Relaxed crystal structures

Li4CoCl6F (F-43m), relaxed in r2SCAN:
{"group": "F-43m", "cell": {"a": 9.908}, "sites": [["Li", "16e", 0.3567, 0.3567, 0.3567], ["Co", "4a", 0, 0, 0], ["Cl", "24f", 0.229, 0, 0], ["F", "4c", 0.25, 0.25, 0.25]]}

Li2NiF6 (P42/mnm), relaxed in r2SCAN:
{"group": "P4_2/mnm", "cell": {"a": 4.523, "c": 8.662}, "sites": [["Ni", "2a", 0, 0, 0], ["Li", "4e", 0, 0, 0.3361], ["F", "4f", 0.2781, 0.2781, 0], ["F", "8j", 0.3117, 0.3117, 0.3489]]}

Li3TlF6 (R3), relaxed in r2SCAN:
{"group": "R3", "cell": {"a": 5.184, "c": 13.941}, "sites": [["Tl", "3a", 0, 0, 0.155], ["Li", "3a", 0, 0, 0.3633], ["Li", "3a", 0, 0, 0.6579], ["Li", "3a", 0, 0, 0.8701], ["F", "9b", 0.3192, 0.0116, 0.2633], ["F", "9b", 0.7208, 0.0338, 0.7601]]}

Li7AsF4 (P4/mmm), relaxed in r2SCAN:
{"group": "P4/mmm", "cell": {"a": 4.152, "c": 7.328}, "sites": [["As", "1a", 0, 0, 0], ["Li", "1c", 0.5, 0.5, 0], ["Li", "4i", 0, 0.5, 0.2165], ["F", "2h", 0.5, 0.5, 0.2513], ["Li", "1b", 0, 0, 0.5], ["Li", "1d", 0.5, 0.5, 0.5], ["F", "2e", 0, 0.5, 0.5]]}

Li7AsF4 (I4/mmm), relaxed in r2SCAN:
{"group": "I4/mmm", "cell": {"a": 4.144, "c": 14.777}, "sites": [["As", "2a", 0, 0, 0], ["Li", "2b", 0, 0, 0.5], ["Li", "8g", 0, 0.5, 0.1079], ["F", "4e", 0, 0, 0.3747], ["Li", "4e", 0, 0, 0.2533], ["F", "4d", 0, 0.5, 0.25]]}

Li6AsF3 (P4/nmm), relaxed in r2SCAN:
{"group": "P4/nmm", "origin": 2, "cell": {"a": 4.045, "c": 14.903}, "sites": [["Li", "2a", 0.75, 0.25, 0], ["As", "2c", 0.25, 0.25, 0.109], ["Li", "2c", 0.75, 0.75, 0.1087], ["Li", "4f", 0.75, 0.25, 0.2181], ["F", "2c", 0.75, 0.75, 0.2351], ["F", "4f", 0.75, 0.25, 0.362], ["Li", "2c", 0.75, 0.75, 0.357], ["Li", "2c", 0.25, 0.25, 0.3648]]}

Li6AsF3 (Cmcm), relaxed in r2SCAN:
{"group": "Cmcm", "cell": {"a": 4.156, "b": 24.829, "c": 4.157}, "sites": [["Li", "4c", 0, 0.75, 0.25], ["As", "4c", 0, 0.3139, 0.25], ["Li", "4c", 0, 0.1877, 0.25], ["Li", "4c", 0, 0.8776, 0.25], ["Li", "4c", 0, 0.6226, 0.25], ["F", "4c", 0, 0.1129, 0.25], ["F", "4c", 0, 0.9601, 0.25], ["F", "4c", 0, 0.5398, 0.25], ["Li", "4c", 0, 0.0393, 0.25], ["Li", "4c", 0, 0.463, 0.25]]}

Li5AsF2 (P4/nmm), relaxed in r2SCAN:
{"group": "P4/nmm", "origin": 2, "cell": {"a": 4.214, "c": 10.312}, "sites": [["Li", "2a", 0.75, 0.25, 0], ["As", "2c", 0.25, 0.25, 0.1519], ["Li", "2c", 0.75, 0.75, 0.1452], ["Li", "4f", 0.75, 0.25, 0.3031], ["F", "2c", 0.75, 0.75, 0.3238], ["F", "2b", 0.75, 0.25, 0.5], ["Li", "2c", 0.75, 0.75, 0.4979]]}

Li7SiF3 (P4/mmm), relaxed in r2SCAN:
{"group": "P4/mmm", "cell": {"a": 5.493, "c": 4.287}, "sites": [["Si", "1a", 0, 0, 0], ["Li", "1c", 0.5, 0.5, 0], ["Li", "2f", 0, 0.5, 0], ["Li", "4k", 0.2306, 0.2306, 0.5], ["F", "2e", 0, 0.5, 0.5], ["F", "1d", 0.5, 0.5, 0.5]]}

Li7AsF4 (I4/mmm), relaxed in HSE06:
{"group": "I4/mmm", "cell": {"a": 4.151, "c": 14.865}, "sites": [["As", "2a", 0, 0, 0], ["Li", "2b", 0, 0, 0.5], ["Li", "8g", 0, 0.5, 0.1073], ["F", "4e", 0, 0, 0.3756], ["Li", "4e", 0, 0, 0.2551], ["F", "4d", 0, 0.5, 0.25]]}

Li6AsF3 (P4/nmm), relaxed in r2SCAN:
{"group": "P4/nmm", "origin": 2, "cell": {"a": 4.273, "c": 13.164}, "sites": [["Li", "2a", 0.75, 0.25, 0], ["As", "2c", 0.25, 0.25, 0.1256], ["Li", "4f", 0.75, 0.25, 0.2051], ["F", "4f", 0.75, 0.25, 0.354], ["Li", "2c", 0.25, 0.25, 0.3432], ["Li", "2c", 0.75, 0.75, 0.3635], ["Li", "2b", 0.75, 0.25, 0.5], ["F", "2c", 0.25, 0.25, 0.4969]]}

Li6AsF3 (P-3), relaxed in r2SCAN:
{"group": "P-3", "cell": {"a": 4.825, "c": 11.73}, "sites": [["Li", "1a", 0, 0, 0], ["As", "2d", "1/3", "2/3", 0.1362], ["Li", "2d", "1/3", "2/3", 0.9215], ["Li", "6g", 0.6565, -0.0133, 0.302], ["F", "6g", 0.3337, 0.0081, 0.4012], ["Li", "1b", 0, 0, 0.5], ["Li", "2d", "1/3", "2/3", 0.5001]]}
